Relaxed structures from a DFT study of the aqueous cleavage of the Si-O bond of SiF3-OPO(OH)2 (a cluster model of phosphosilicate glass) by HF; 3 further explicit waters

They can include metastable forms and fragments. Learned potentials proposed many of the starting structures.

The reactants' complex (4 F, 9 H, 7 O, 1 P and 1 Si atoms, singlet), relaxed in B3LYP-D4 in a continuum of water:
22
pbc="F F F"
O -2.313 0.797 -2.56
P -1.619 0.392 -1.33
O -1.886 1.352 -0.131
O -1.916 -1.08 -0.917
O -0.016 0.409 -1.502
Si 1.22 1.311 -1.961
F 1.015 1.827 -3.444
F 1.408 2.597 -1.067
F 2.548 0.461 -1.958
F 2.007 0.501 0.916
O 1.698 -1.857 0.556
O -0.899 -1.777 1.355
O -0.462 0.859 1.964
H -1.344 1.196 0.72
H -1.548 -1.398 -0.021
H -0.849 -0.916 1.833
H 1.907 -0.511 0.741
H 1.734 -2.073 -0.39
H -1.377 -2.397 1.928
H 0.756 -2.001 0.829
H -0.548 1.428 2.745
H 0.484 0.879 1.695

The products' complex (4 F, 9 H, 7 O, 1 P and 1 Si atoms, singlet), relaxed in B3LYP-D4 in a continuum of water:
22
pbc="F F F"
O 0.953 0.675 -2.04
P 1.828 1.027 -0.802
O 1.32 2.165 0.025
O 3.203 1.343 -1.503
O 2.059 -0.279 0.036
Si -2.208 -1.23 -0.655
F -2.121 0.439 -0.287
F -2.306 -2.871 -0.995
F -1.887 -1.564 0.917
F -3.77 -1.027 -1.063
O 0.478 -0.644 2.143
O -0.635 1.621 1.509
O -0.97 -1.015 -1.753
H 0.155 1.945 0.908
H 3.874 1.756 -0.93
H -1.305 1.252 0.868
H 0.17 0.041 -1.892
H -0.232 -1.281 1.938
H 1.483 -0.419 0.848
H -0.249 0.801 1.958
H -0.703 -1.82 -2.224
H 0.862 -0.915 2.993

An intermediate (4 F, 9 H, 7 O, 1 P and 1 Si atoms, singlet), relaxed in B3LYP-D4 in a continuum of water:
22
pbc="F F F"
O 1.422 -1.443 0.835
P 0.323 -0.464 1.38
O 0.892 0.373 2.541
O -0.816 -1.302 2.013
O -0.194 0.398 0.246
Si 0.131 0.861 -1.462
F -1.168 1.901 -1.366
F 1.365 -0.316 -1.508
F 0.318 1.144 -3.091
F 1.228 2.046 -0.988
O 2.114 2.388 1.627
O -1.067 -0.541 -1.938
O -2.316 -1.981 -0.02
H 1.874 2.364 0.675
H -1.455 -1.668 1.316
H -1.703 -0.329 -2.642
H 3.081 2.307 1.651
H 1.65 -1.24 -0.108
H 1.449 1.205 2.23
H -1.56 -1.041 -1.225
H -2.318 -2.924 -0.254
H -3.252 -1.738 0.087

An intermediate (4 F, 9 H, 7 O, 1 P and 1 Si atoms, singlet), relaxed in B3LYP-D4 in a continuum of water:
22
pbc="F F F"
O 1.491 -1.52 1.203
P 0.074 -1.603 0.751
O -0.328 -3.118 0.6
O -0.975 -0.984 1.717
O -0.086 -0.888 -0.63
Si -1.324 -0.577 -1.727
F -2.179 -1.933 -1.202
F -2.567 0.379 -1.306
F -1.247 -1.19 -3.227
F -0.455 0.784 -2.246
O 0.884 2.066 -0.237
O -0.975 1.554 1.771
O 2.758 0.563 0.595
H -1.185 -3.253 0.15
H -0.994 0.055 1.763
H 3.395 0.372 -0.117
H 0.46 1.691 -1.041
H 1.126 2.981 -0.453
H -0.343 1.832 1.066
H -1.837 1.909 1.501
H 2.272 -0.328 0.85
H 2.035 1.206 0.218

An intermediate (4 F, 9 H, 7 O, 1 P and 1 Si atoms, singlet), relaxed in B3LYP-D4 in a continuum of water:
22
pbc="F F F"
O 1.283 1.214 2.647
P 1.081 1.1 1.196
O 0.182 2.257 0.645
O 2.452 1.105 0.419
O 0.369 -0.268 0.764
Si 0.537 -1.469 -0.84
F 1.27 -0.163 -1.589
F 1.959 -2.005 -0.193
F 0.588 -2.43 -2.178
F -0.396 -2.506 0.056
O -1.068 1.905 -1.652
O -1.229 -1.121 2.407
O -1.059 -0.699 -1.405
H -0.257 2.144 -0.253
H 2.379 0.825 -0.518
H -1.942 2.33 -1.673
H -0.6 2.221 -2.444
H -0.347 -0.659 1.519
H -1.327 -2.08 2.281
H -0.893 -1.004 3.313
H -1.876 -0.998 -0.972
H -1.106 0.302 -1.532

An intermediate (4 F, 9 H, 7 O, 1 P and 1 Si atoms, singlet), relaxed in B3LYP-D4 in a continuum of water:
22
pbc="F F F"
O 0.729 -0.623 -2.095
P 0.942 -0.754 -0.622
O -0.013 -1.779 0.078
O 2.376 -1.243 -0.32
O 0.764 0.614 0.125
Si -0.178 1.919 0.503
F 0.934 2.566 1.533
F -1.258 1.718 1.689
F -0.095 3.192 -0.49
F -0.783 0.947 -3.135
O 3.161 -1.264 2.105
O -2.562 -1.027 -0.017
O -1.576 1.352 -0.619
H -3.119 -1.443 -0.697
H 2.673 -1.262 0.668
H -0.996 -1.574 0.039
H 2.955 -0.414 2.527
H 2.691 -1.928 2.637
H -0.131 0.274 -2.746
H -3.057 -1.107 0.817
H -2.048 0.497 -0.386
H -1.408 1.338 -1.595

An intermediate (4 F, 9 H, 7 O, 1 P and 1 Si atoms, singlet), relaxed in B3LYP-D4 in a continuum of water:
22
pbc="F F F"
O -1.315 0.962 -1.671
P -0.809 1.466 -0.276
O 0.53 2.139 -0.32
O -1.839 2.589 0.138
O -0.906 0.266 0.672
Si -0.444 -0.188 2.324
F -0.008 -0.644 3.883
F -1.946 -0.77 2.547
F -0.202 1.38 2.702
F 2.548 1.105 -1.048
O 0.758 -1.148 1.667
O -0.373 -1.423 -2.343
O 1.661 -1.298 -0.703
H 1.671 1.575 -0.735
H -2.763 2.298 0.23
H 2.085 -0.407 -0.881
H 1.294 -1.643 2.307
H 1.272 -1.254 0.252
H -0.127 -1.518 -3.279
H -0.983 0.059 -1.959
H -0.993 -2.15 -2.159
H 0.888 -1.396 -1.35
